Computed properties of Zn2CdF2Br4 (I4/mmm)

This crystal was built from Cd3F2Br4 (I4/mmm; itself a randomly generated crystal) by replacing 66.7% of the Cd by Zn in an ordered pattern.

PBEsol: plane-wave DFT (VASP), gave the structure
HSE06: hybrid DFT (VASP), at the PBEsol geometry
PET-MAD-S 1.6: machine-learned potential, relaxed for itself

Computing times, on virtual CPUs of a shared Intel Xeon server
Method | k-points | One run
PBEsol (VASP) | 5×5×5 | 3.7 min on 1 CPU
r2SCAN (VASP) | 5×5×5 | 12 min on 1 CPU
HSE06 (VASP) | 3×3×3 | 2.5 min on 16 CPUs
PET-MAD-S 1.6 | n/a | under 1 s on 1 CPU
One run is the wall time to compute the 9-atom cell from scratch, at fixed geometry with those k-points, plus any analysis of its bands, orbitals and charges, which differs between methods.

A machine-learned potential finds that this structure, once disturbed, distorts and gains at least 58 meV per atom. The formation energy's elemental references include the Br2 molecule.

The crystal is tetragonal (I4/mmm). Its primitive cell in JSON:
{"lattice_angstrom": [[-3.7698, 3.7698, 3.8627], [3.7698, -3.7698, 3.8627], [3.7698, 3.7698, -3.8627]], "species": ["F", "F", "Br", "Br", "Br", "Br", "Cd", "Zn", "Zn"], "fractional": [[0.25, 0.75, 0.5], [0.75, 0.25, 0.5], [0.7475, 0.2525, 0.0], [0.2525, 0.7475, 0.0], [0.7475, 0.7475, 0.4951], [0.2525, 0.2525, 0.5049], [0.5, 0.5, 0.0], [0.5, 0.0, 0.5], [0.0, 0.5, 0.5]]}

Property | PBEsol | HSE06 | PET-MAD-S 1.6
Band gap (eV) | 1.43 | 2.93 | n/a
Formation energy (eV/atom) | −1.255 | n/a | −1.456
Volume per atom (Å³) | 24.40 | n/a | 24.50
Bulk modulus (GPa) | 38 | n/a | 39

In PBEsol the gap is direct; the valence edge is mainly Br p; the conduction edge is mainly Zn s.

At 0 K, PBEsol finds it unstable, with imaginary vibration at the zone centre (down to 61i cm⁻¹).